Relaxed structures: Cmc21 Si2N2O(110) on Fd-3m Si(110)

4 cells of Si2N2O(110) on 5 of Si(110), with [1-10] along [001]; the film is strained by +4.1% and −1.0% in the plane and −1.6% along its normal. The learned potential PET-MAD placed the film on the substrate, for up to three pairs of terminations. DFT then relaxed up to 6 Å on each side of the interface, with the rest of the substrate held and the rest of the film rigid, and the same atoms of each slab alone.

The interface (10 H, 64 N, 32 O and 184 Si atoms), relaxed in r2SCAN+rVV10:
290
Lattice="0 5.431 0 -19.2015 0 0 0 0 56" pbc="T T F"
H -19.193 2.223 7.516
H -15.353 2.223 7.516
H -11.513 2.223 7.516
H -7.673 2.223 7.516
H -3.832 2.223 7.516
H -17.27 4.58 7.516
H -13.43 4.58 7.516
H -9.589 4.58 7.516
H -5.749 4.58 7.516
H -1.909 4.58 7.516
Si -17.274 0.02 8.731
Si -13.434 0.02 8.731
Si -9.593 0.02 8.731
Si -5.753 0.02 8.731
Si -1.913 0.02 8.731
Si -19.193 1.355 8.732
Si -15.353 1.355 8.732
Si -11.513 1.355 8.732
Si -7.672 1.355 8.732
Si -3.832 1.355 8.732
Si -19.196 2.723 10.632
Si -15.355 2.723 10.632
Si -11.515 2.723 10.632
Si -7.675 2.723 10.632
Si -3.834 2.723 10.632
Si -17.275 4.077 10.63
Si -13.434 4.077 10.63
Si -9.594 4.077 10.63
Si -5.754 4.077 10.63
Si -1.913 4.077 10.63
Si -17.279 0.004 12.546
Si -13.439 0.004 12.546
Si -9.598 0.004 12.546
Si -5.758 0.004 12.546
Si -1.918 0.004 12.546
Si -19.198 1.359 12.544
Si -15.357 1.359 12.544
Si -11.517 1.359 12.544
Si -7.677 1.359 12.544
Si -3.836 1.359 12.544
Si -15.361 2.716 14.459
Si -11.521 2.716 14.459
Si -7.681 2.716 14.459
Si -3.84 2.716 14.459
Si 0 2.716 14.459
Si -17.281 4.073 14.459
Si -13.441 4.073 14.459
Si -9.601 4.073 14.459
Si -5.76 4.073 14.459
Si -1.92 4.073 14.459
Si -17.281 0 16.379
Si -13.441 0 16.379
Si -9.601 0 16.379
Si -5.76 0 16.379
Si -1.92 0 16.379
Si -15.361 1.358 16.379
Si -11.521 1.358 16.379
Si -7.681 1.358 16.379
Si -3.84 1.358 16.379
Si 0 1.358 16.379
Si -15.361 2.716 18.299
Si -11.521 2.716 18.299
Si -7.681 2.716 18.299
Si -3.84 2.716 18.299
Si 0 2.716 18.299
Si -17.281 4.073 18.299
Si -13.441 4.073 18.299
Si -9.601 4.073 18.299
Si -5.76 4.073 18.299
Si -1.92 4.073 18.299
Si -17.281 0 20.219
Si -13.441 0 20.219
Si -9.601 0 20.219
Si -5.76 0 20.219
Si -1.92 0 20.219
Si -15.361 1.358 20.219
Si -11.521 1.358 20.219
Si -7.681 1.358 20.219
Si -3.84 1.358 20.219
Si 0 1.358 20.219
Si -15.361 2.716 22.139
Si -11.521 2.716 22.139
Si -7.681 2.716 22.139
Si -3.84 2.716 22.139
Si 0 2.716 22.139
Si -17.281 4.073 22.139
Si -13.441 4.073 22.139
Si -9.601 4.073 22.139
Si -5.76 4.073 22.139
Si -1.92 4.073 22.139
Si -17.281 0 24.059
Si -13.441 0 24.059
Si -9.601 0 24.059
Si -5.76 0 24.059
Si -1.92 0 24.059
Si -15.361 1.358 24.059
Si -11.521 1.358 24.059
Si -7.681 1.358 24.059
Si -3.84 1.358 24.059
Si 0 1.358 24.059
Si -7.649 2.74 25.91
Si -0.046 2.757 25.939
Si -17.242 3.992 25.886
Si -9.637 3.973 25.851
Si -11.588 2.707 26.011
Si -3.863 2.655 26.037
Si -15.255 2.75 26.018
Si -13.406 4.193 26.049
Si -5.76 4.098 26.077
Si -1.961 4.082 26.058
Si -17.174 0.285 27.452
Si -9.675 0.025 27.574
Si -7.783 1.312 27.718
Si -0.005 1.312 27.757
Si -3.88 1.163 27.911
Si -15.255 1.486 28.035
Si -11.458 1.455 28.029
Si -13.371 0.049 28.084
Si -5.892 5.383 28.132
Si -1.875 5.36 28.104
Si -17.23 4.154 29.008
Si -8.243 2.829 29.397
Si -13.333 3.461 29.391
Si -18.849 2.695 29.584
Si -3.919 2.726 29.572
Si -9.531 4.785 29.739
Si -10.981 3.007 29.837
Si -1.742 3.659 29.846
Si -15.508 2.99 29.888
Si -6.064 3.641 29.858
N -16.052 2.776 31.555
N -11.188 2.757 31.593
N -6.361 3.204 31.577
N -1.749 3.182 31.574
Si -17.756 2.398 31.665
Si -12.874 2.534 31.671
Si -7.97 2.531 31.65
Si -3.329 2.488 31.763
O -13.241 0.982 32.109
O -17.987 0.866 32.179
O -3.436 0.932 32.244
O -8.157 1.022 32.247
N -18.408 3.625 32.741
N -13.626 3.683 32.735
N -8.78 3.696 32.72
N -3.995 3.669 32.87
Si -15.302 3.383 33.016
Si -10.451 3.423 33.014
Si -0.898 3.469 33.038
Si -5.671 3.504 33.111
Si -12.899 5.2 33.204
Si -17.69 5.113 33.268
Si -8.056 5.183 33.266
Si -3.256 5.155 33.327
N -11.216 4.943 33.509
N -16.015 4.879 33.565
N -6.405 4.946 33.672
N -1.589 4.917 33.661
O -1.143 2.175 34.009
O -15.547 2.172 34.084
O -10.711 2.233 34.119
O -5.963 2.21 34.064
Si -15.287 0.65 34.621
Si -10.49 0.686 34.613
Si -0.864 0.696 34.647
N -18.405 0.27 34.726
N -13.614 0.278 34.696
N -8.838 0.257 34.721
Si -5.679 0.719 34.663
N -4.016 0.31 34.753
N -16.009 0.554 36.184
N -11.219 0.566 36.176
N -6.428 0.595 36.2
N -1.611 0.593 36.192
Si -17.67 0.15 36.275
Si -12.876 0.151 36.257
Si -8.084 0.152 36.264
Si -3.269 0.157 36.283
O -17.892 4.05 36.791
O -13.092 4.05 36.791
O -8.292 4.05 36.791
O -3.491 4.05 36.791
N -18.41 1.329 37.323
N -13.61 1.329 37.323
N -8.809 1.329 37.323
N -4.009 1.329 37.323
Si -15.277 1.079 37.665
Si -10.477 1.079 37.665
Si -5.676 1.079 37.665
Si -0.876 1.079 37.665
Si -17.674 2.813 37.843
Si -12.873 2.813 37.843
Si -8.073 2.813 37.843
Si -3.272 2.813 37.843
N -16.005 2.564 38.184
N -11.205 2.564 38.184
N -6.404 2.564 38.184
N -1.604 2.564 38.184
O -15.493 5.274 38.717
O -10.693 5.274 38.717
O -5.893 5.274 38.717
O -1.092 5.274 38.717
Si -15.275 3.737 39.241
Si -10.475 3.737 39.241
Si -5.675 3.737 39.241
Si -0.874 3.737 39.241
N -18.42 3.31 39.319
N -13.619 3.31 39.319
N -8.819 3.31 39.319
N -4.019 3.31 39.319
N -16.018 3.59 40.784
N -11.218 3.59 40.784
N -6.418 3.59 40.784
N -1.617 3.59 40.784
Si -17.674 3.162 40.861
Si -12.874 3.162 40.861
Si -8.073 3.162 40.861
Si -3.273 3.162 40.861
O -17.892 1.625 41.387
O -13.092 1.625 41.387
O -8.292 1.625 41.387
O -3.491 1.625 41.387
N -18.41 4.335 41.919
N -13.61 4.335 41.919
N -8.809 4.335 41.919
N -4.009 4.335 41.919
Si -15.277 4.085 42.261
Si -10.477 4.085 42.261
Si -5.676 4.085 42.261
Si -0.876 4.085 42.261
Si -17.674 0.388 42.439
Si -12.873 0.388 42.439
Si -8.073 0.388 42.439
Si -3.272 0.388 42.439
N -16.005 0.139 42.779
N -11.205 0.139 42.779
N -6.404 0.139 42.779
N -1.604 0.139 42.779
O -15.493 2.848 43.313
O -10.693 2.848 43.313
O -5.893 2.848 43.313
O -1.092 2.848 43.313
Si -15.27 1.314 43.831
Si -10.47 1.314 43.831
Si -5.67 1.314 43.831
Si -0.869 1.314 43.831
N -18.412 0.906 43.909
N -13.612 0.906 43.909
N -8.811 0.906 43.909
N -4.011 0.906 43.909
N -16.012 1.166 45.377
N -11.212 1.166 45.377
N -6.412 1.166 45.377
N -1.611 1.166 45.377
Si -17.676 0.741 45.456
Si -12.876 0.741 45.456
Si -8.076 0.741 45.456
Si -3.275 0.741 45.456
O -17.888 4.615 45.916
O -13.088 4.615 45.916
O -8.287 4.615 45.916
O -3.487 4.615 45.916
N -18.405 1.911 46.531
N -13.605 1.911 46.531
N -8.804 1.911 46.531
N -4.004 1.911 46.531
Si -15.281 1.7 46.841
Si -10.481 1.7 46.841
Si -5.68 1.7 46.841
Si -0.88 1.7 46.841
Si -17.71 3.436 47.087
Si -12.91 3.436 47.087
Si -8.109 3.436 47.087
Si -3.309 3.436 47.087
N -16.02 3.189 47.338
N -11.22 3.189 47.338
N -6.419 3.189 47.338
N -1.619 3.189 47.338
O -15.641 0.486 47.923
O -10.841 0.486 47.923
O -6.041 0.486 47.923
O -1.24 0.486 47.923
Si -15.092 4.412 48.035
Si -10.292 4.412 48.035
Si -5.492 4.412 48.035
Si -0.691 4.412 48.035
N -18.407 4.017 48.488
N -13.607 4.017 48.488
N -8.806 4.017 48.488
N -4.006 4.017 48.488

The strained slab of Cmc21 Si2N2O(110) alone (64 N, 32 O and 64 Si atoms), relaxed in r2SCAN+rVV10:
160
Lattice="0 5.431 0 -19.2015 0 0 0 0 30.24" pbc="T T F"
N -16.006 2.894 6.689
N -11.206 2.894 6.689
N -6.405 2.893 6.689
N -1.605 2.893 6.689
Si -17.497 2.506 7.126
Si -12.696 2.506 7.126
Si -7.896 2.505 7.126
Si -3.096 2.505 7.126
O -18.049 1.003 7.247
O -13.248 1.003 7.247
O -8.447 1.003 7.247
O -3.647 1.003 7.247
N -18.422 3.736 7.819
N -13.621 3.736 7.819
N -8.821 3.736 7.819
N -4.021 3.736 7.819
Si -15.311 3.481 8.086
Si -10.511 3.481 8.086
Si -5.71 3.481 8.086
Si -0.91 3.481 8.086
Si -17.683 5.221 8.329
Si -12.883 5.221 8.329
Si -8.082 5.221 8.329
Si -3.282 5.221 8.329
N -16.007 5.016 8.632
N -11.206 5.016 8.631
N -6.405 5.015 8.632
N -1.605 5.016 8.632
O -15.473 2.313 9.268
O -10.673 2.313 9.268
O -5.872 2.313 9.268
O -1.072 2.313 9.268
Si -15.277 0.751 9.715
Si -10.476 0.751 9.715
Si -5.676 0.751 9.715
Si -0.876 0.751 9.715
N -18.414 0.315 9.793
N -13.613 0.315 9.793
N -8.813 0.315 9.793
N -4.012 0.315 9.793
Si -17.673 0.167 11.343
Si -12.873 0.167 11.343
Si -8.072 0.167 11.343
Si -3.272 0.167 11.343
N -16.015 0.583 11.262
N -11.215 0.583 11.262
N -6.415 0.583 11.262
N -1.615 0.583 11.262
O -17.893 4.066 11.861
O -13.093 4.066 11.861
O -8.293 4.066 11.861
O -3.492 4.066 11.861
N -18.411 1.345 12.393
N -13.61 1.345 12.393
N -8.81 1.345 12.393
N -4.01 1.345 12.393
Si -15.278 1.095 12.736
Si -10.478 1.095 12.736
Si -5.677 1.095 12.736
Si -0.877 1.095 12.736
Si -17.674 2.828 12.914
Si -12.874 2.828 12.914
Si -8.073 2.828 12.914
Si -3.273 2.828 12.914
N -16.006 2.58 13.254
N -11.206 2.58 13.254
N -6.405 2.58 13.254
N -1.605 2.58 13.254
O -15.494 5.289 13.788
O -10.694 5.289 13.788
O -5.894 5.289 13.788
O -1.093 5.289 13.788
Si -15.276 3.753 14.312
Si -10.476 3.753 14.312
Si -5.676 3.753 14.312
Si -0.875 3.753 14.312
N -18.421 3.326 14.389
N -13.62 3.326 14.389
N -8.82 3.326 14.389
N -4.019 3.326 14.389
Si -17.675 3.178 15.932
Si -12.875 3.178 15.932
Si -8.074 3.178 15.932
Si -3.274 3.178 15.932
N -16.019 3.606 15.854
N -11.219 3.606 15.854
N -6.418 3.606 15.854
N -1.618 3.606 15.854
O -17.893 1.641 16.457
O -13.093 1.641 16.457
O -8.293 1.641 16.457
O -3.492 1.641 16.457
N -18.411 4.351 16.989
N -13.61 4.351 16.989
N -8.81 4.351 16.989
N -4.01 4.351 16.989
Si -15.278 4.101 17.332
Si -10.478 4.101 17.332
Si -5.677 4.101 17.332
Si -0.877 4.101 17.332
Si -17.674 0.403 17.51
Si -12.874 0.403 17.51
Si -8.073 0.403 17.51
Si -3.273 0.403 17.51
N -16.006 0.155 17.85
N -11.206 0.155 17.85
N -6.405 0.155 17.85
N -1.605 0.155 17.85
O -15.494 2.864 18.384
O -10.694 2.864 18.384
O -5.894 2.864 18.384
O -1.093 2.864 18.384
Si -15.271 1.33 18.902
Si -10.471 1.33 18.902
Si -5.67 1.33 18.902
Si -0.87 1.33 18.902
N -18.413 0.922 18.979
N -13.612 0.922 18.979
N -8.812 0.922 18.979
N -4.012 0.922 18.979
N -16.013 1.182 20.448
N -11.213 1.182 20.448
N -6.412 1.182 20.448
N -1.612 1.182 20.448
Si -17.677 0.757 20.526
Si -12.877 0.757 20.526
Si -8.076 0.757 20.526
Si -3.276 0.757 20.526
O -17.889 4.631 20.986
O -13.088 4.631 20.986
O -8.288 4.631 20.986
O -3.488 4.631 20.986
N -18.406 1.927 21.602
N -13.606 1.927 21.602
N -8.805 1.927 21.602
N -4.005 1.927 21.602
Si -15.282 1.716 21.912
Si -10.481 1.716 21.912
Si -5.681 1.716 21.912
Si -0.881 1.716 21.912
Si -17.711 3.452 22.157
Si -12.91 3.452 22.157
Si -8.11 3.452 22.157
Si -3.31 3.452 22.157
N -16.021 3.205 22.409
N -11.22 3.205 22.409
N -6.42 3.205 22.409
N -1.62 3.205 22.409
O -15.642 0.502 22.993
O -10.842 0.502 22.993
O -6.042 0.502 22.993
O -1.241 0.502 22.993
Si -15.093 4.428 23.105
Si -10.293 4.428 23.105
Si -5.493 4.428 23.105
Si -0.692 4.428 23.105
N -18.408 4.033 23.559
N -13.608 4.033 23.559
N -8.807 4.033 23.559
N -4.007 4.033 23.559
